Relaxed structures: P6/mmm NdGa2(10-11) on R-3m TlSbTe2(0001)

6 cells of NdGa2(10-11) on 8 of TlSbTe2(0001), with [11-2-3] along [1-540]; the film is strained by −1.5% and −2.8% in the plane and +1.7% along its normal. The learned potential PET-MAD placed the film on the substrate, for up to three pairs of terminations. DFT then relaxed up to 6 Å on each side of the interface, with the rest of the substrate held and the rest of the film rigid, and the same atoms of each slab alone.

The interface (60 Ga, 30 Nd, 24 Sb, 48 Te and 24 Tl atoms), relaxed in r2SCAN+rVV10:
186
Lattice="-11.1214 3.8526 0 -2.2243 -11.5577 0 0 0 50.4" pbc="T T F"
Tl -8.872 -7.701 6.925
Tl -11.096 -3.849 6.925
Tl -2.199 -3.849 6.925
Tl -4.423 0.004 6.925
Te -2.237 -8.994 8.826
Te -4.461 -5.141 8.826
Te -6.685 -1.289 8.826
Te -8.91 2.564 8.826
Te -6.656 -8.985 8.876
Te -8.88 -5.132 8.876
Te -11.105 -1.28 8.876
Te -2.207 -1.28 8.876
Sb -11.147 -6.435 10.435
Sb -2.25 -6.435 10.435
Sb -4.474 -2.582 10.435
Sb -6.698 1.271 10.435
Sb -4.502 -10.31 10.764
Sb -6.726 -6.457 10.764
Sb -8.951 -2.605 10.764
Sb -11.175 1.248 10.764
Te -8.897 -7.705 12.349
Te -4.449 -7.705 12.349
Te -11.121 -3.853 12.349
Te -6.673 -3.853 12.349
Te -2.224 -3.853 12.349
Te -8.897 0 12.349
Te -4.449 0 12.349
Te 0 0 12.349
Tl -6.673 -8.989 14.511
Tl -2.224 -8.989 14.511
Tl -8.897 -5.137 14.511
Tl -4.449 -5.137 14.511
Tl -11.121 -1.284 14.511
Tl -6.673 -1.284 14.511
Tl -2.224 -1.284 14.511
Tl -8.897 2.568 14.511
Te -4.449 -10.274 16.673
Te -11.121 -6.421 16.673
Te -6.673 -6.421 16.673
Te -2.224 -6.421 16.673
Te -8.897 -2.568 16.673
Te -4.449 -2.568 16.673
Te -11.121 1.284 16.673
Te -6.673 1.284 16.673
Sb -8.897 -7.705 18.389
Sb -4.449 -7.705 18.389
Sb -11.121 -3.853 18.389
Sb -6.673 -3.853 18.389
Sb -2.224 -3.853 18.389
Sb -8.897 0 18.389
Sb -4.449 0 18.389
Sb 0 0 18.389
Te -6.673 -8.989 20.104
Te -2.224 -8.989 20.104
Te -8.897 -5.137 20.104
Te -4.449 -5.137 20.104
Te -11.121 -1.284 20.104
Te -6.673 -1.284 20.104
Te -2.224 -1.284 20.104
Te -8.897 2.568 20.104
Tl -4.449 -10.274 22.266
Tl -11.121 -6.421 22.266
Tl -6.673 -6.421 22.266
Tl -2.224 -6.421 22.266
Tl -8.897 -2.568 22.266
Tl -4.449 -2.568 22.266
Tl -11.121 1.284 22.266
Tl -6.673 1.284 22.266
Te -4.46 -7.774 24.425
Te -9.084 -7.702 24.411
Te -6.574 -3.96 24.377
Te -8.989 -0.005 24.431
Te -11.179 -3.877 24.468
Te -4.346 0.009 24.461
Te -2.214 -3.791 24.564
Te -0.047 -0.042 24.611
Sb -6.688 -1.317 25.982
Sb -2.365 -8.824 26.11
Sb -4.457 -5.082 26.052
Sb -2.312 -1.089 26.158
Sb -9.095 -5.06 26.321
Sb -10.838 -1.197 26.348
Sb -8.72 2.808 26.327
Sb -6.835 -8.875 26.357
Te -4.705 -10.039 27.836
Te -4.829 -2.767 27.843
Te -8.658 -2.494 27.848
Te -6.678 1.1 27.913
Te -6.719 -6.365 27.985
Te -2.263 -6.66 28.273
Te -10.491 0.843 28.397
Tl -10.853 -4.52 28.748
Tl -9.588 -7.469 28.988
Tl -2.168 -3.703 29.069
Te -12.997 -6.855 29.23
Tl -4.485 -0.223 29.557
Ga -4.111 -6.09 31.144
Nd -10.088 -1.126 31.21
Ga -7.107 -1.011 31.216
Ga -6.769 -9.266 31.329
Nd -7.093 -6.347 31.317
Ga -9.752 -4.148 31.33
Nd -4.58 -3.12 31.372
Nd -1.608 -8.255 31.457
Ga -12.15 -7.537 31.521
Nd -1.875 0.228 31.495
Nd -7.48 1.919 31.492
Ga -1.696 -2.729 31.593
Ga -7.609 -3.242 31.986
Ga -4.672 -8.304 32.08
Ga -2.045 -5.138 32.09
Ga -10.574 1.811 32.124
Ga -10.149 -6.401 32.165
Ga -5.171 0.097 32.357
Ga -6.308 -4.342 33.776
Ga -3.651 -1.163 33.797
Ga -3.358 -9.424 33.864
Ga -8.867 -7.536 33.86
Ga -11.866 -2.375 33.851
Ga -9.308 0.81 33.918
Nd -3.911 -6.299 34.443
Nd -9.448 -4.367 34.439
Nd -6.47 -9.488 34.49
Nd -12.068 -7.595 34.467
Nd -1.304 -3.143 34.523
Nd -6.907 -1.221 34.454
Ga -7.088 -6.321 34.938
Ga -12.632 -4.419 34.909
Ga -4.525 -3.14 34.92
Ga -10.054 -1.228 34.938
Ga -1.908 0.083 34.933
Ga -7.434 1.971 34.892
Ga -5.809 -7.412 36.7
Ga -11.37 -5.485 36.7
Ga -3.214 -4.201 36.7
Ga -8.775 -2.275 36.7
Ga -0.619 -0.991 36.7
Ga -6.179 0.935 36.7
Nd -3.423 -9.386 37.237
Nd -8.984 -7.46 37.237
Nd -6.389 -4.25 37.237
Nd -11.949 -2.323 37.237
Nd -3.794 -1.039 37.237
Nd -9.354 0.887 37.237
Ga -6.596 -9.438 37.763
Ga -12.157 -7.511 37.763
Ga -4.001 -6.227 37.763
Ga -9.562 -4.301 37.763
Ga -1.406 -3.017 37.763
Ga -6.967 -1.09 37.763
Ga -2.722 -7.288 39.599
Ga -8.282 -5.362 39.599
Ga -5.687 -2.151 39.599
Ga -11.248 -0.225 39.599
Ga -3.092 1.06 39.599
Ga -8.653 2.986 39.599
Nd -5.908 -7.323 40.059
Nd -11.468 -5.397 40.059
Nd -3.313 -4.112 40.059
Nd -8.873 -2.186 40.059
Nd -0.718 -0.902 40.059
Nd -6.278 1.024 40.059
Ga -3.552 -9.277 40.773
Ga -9.113 -7.351 40.773
Ga -6.518 -4.14 40.773
Ga -12.078 -2.214 40.773
Ga -3.923 -0.93 40.773
Ga -9.483 0.996 40.773
Ga -2.131 -10.465 42.461
Ga -7.692 -8.539 42.461
Ga -5.097 -5.329 42.461
Ga -10.658 -3.402 42.461
Ga -2.502 -2.118 42.461
Ga -8.063 -0.192 42.461
Nd -2.683 -7.306 43.101
Nd -8.244 -5.38 43.101
Nd -5.649 -2.169 43.101
Nd -11.209 -0.243 43.101
Nd -3.054 1.041 43.101
Nd -8.614 2.967 43.101
Ga -5.656 -7.542 43.348
Ga -11.217 -5.616 43.348
Ga -3.061 -4.331 43.348
Ga -8.622 -2.405 43.348
Ga -0.466 -1.121 43.348
Ga -6.027 0.805 43.348

The strained slab of P6/mmm NdGa2(10-11) alone (60 Ga and 30 Nd atoms), relaxed in r2SCAN+rVV10:
90
Lattice="-11.1214 3.8526 0 -2.2243 -11.5577 0 0 0 25.6" pbc="T T F"
Ga -6.716 -9.38 6.804
Ga -12.277 -7.454 6.804
Ga -4.121 -6.17 6.804
Ga -9.682 -4.244 6.804
Ga -1.526 -2.959 6.805
Ga -7.087 -1.033 6.804
Nd -7.069 -6.417 7.152
Nd -12.63 -4.491 7.152
Nd -4.474 -3.207 7.152
Nd -10.035 -1.28 7.152
Nd -1.879 0.004 7.152
Nd -7.439 1.93 7.152
Ga -4.645 -8.411 7.639
Ga -10.205 -6.485 7.638
Ga -2.05 -5.201 7.639
Ga -7.611 -3.275 7.639
Ga -5.016 -0.064 7.639
Ga -10.576 1.862 7.639
Ga -3.343 -9.494 9.441
Ga -8.904 -7.567 9.441
Ga -6.308 -4.357 9.441
Ga -11.869 -2.431 9.441
Ga -3.713 -1.147 9.441
Ga -9.274 0.78 9.441
Nd -6.494 -9.563 10.008
Nd -12.055 -7.637 10.008
Nd -3.9 -6.352 10.008
Nd -9.46 -4.426 10.008
Nd -1.304 -3.142 10.008
Nd -6.865 -1.216 10.008
Ga -7.074 -6.396 10.496
Ga -12.635 -4.469 10.497
Ga -4.479 -3.185 10.496
Ga -10.04 -1.259 10.496
Ga -1.884 0.025 10.497
Ga -7.445 1.951 10.496
Ga -5.799 -7.457 12.269
Ga -11.36 -5.53 12.269
Ga -3.204 -4.246 12.269
Ga -8.764 -2.32 12.269
Ga -0.609 -1.036 12.269
Ga -6.17 0.891 12.269
Nd -3.413 -9.431 12.806
Nd -8.974 -7.505 12.806
Nd -6.379 -4.294 12.806
Nd -11.939 -2.368 12.806
Nd -3.784 -1.084 12.806
Nd -9.344 0.843 12.806
Ga -6.586 -9.482 13.332
Ga -12.147 -7.556 13.332
Ga -3.991 -6.272 13.332
Ga -9.552 -4.346 13.332
Ga -1.396 -3.061 13.332
Ga -6.957 -1.135 13.332
Ga -2.712 -7.332 15.168
Ga -8.272 -5.406 15.168
Ga -5.677 -2.196 15.168
Ga -11.238 -0.27 15.168
Ga -3.082 1.015 15.168
Ga -8.643 2.941 15.168
Nd -5.898 -7.368 15.628
Nd -11.458 -5.441 15.628
Nd -3.303 -4.157 15.628
Nd -8.863 -2.231 15.628
Nd -0.708 -0.947 15.628
Nd -6.268 0.979 15.628
Ga -3.542 -9.322 16.342
Ga -9.103 -7.396 16.342
Ga -6.508 -4.185 16.342
Ga -12.068 -2.259 16.342
Ga -3.913 -0.975 16.342
Ga -9.473 0.952 16.342
Ga -2.121 -10.51 18.029
Ga -7.682 -8.584 18.029
Ga -5.087 -5.373 18.029
Ga -10.648 -3.447 18.029
Ga -2.492 -2.163 18.029
Ga -8.053 -0.237 18.029
Nd -2.673 -7.351 18.67
Nd -8.234 -5.425 18.67
Nd -5.639 -2.214 18.67
Nd -11.199 -0.288 18.67
Nd -3.044 0.996 18.67
Nd -8.604 2.922 18.67
Ga -5.646 -7.587 18.917
Ga -11.207 -5.66 18.917
Ga -3.051 -4.376 18.917
Ga -8.612 -2.45 18.917
Ga -0.456 -1.166 18.917
Ga -6.017 0.761 18.917
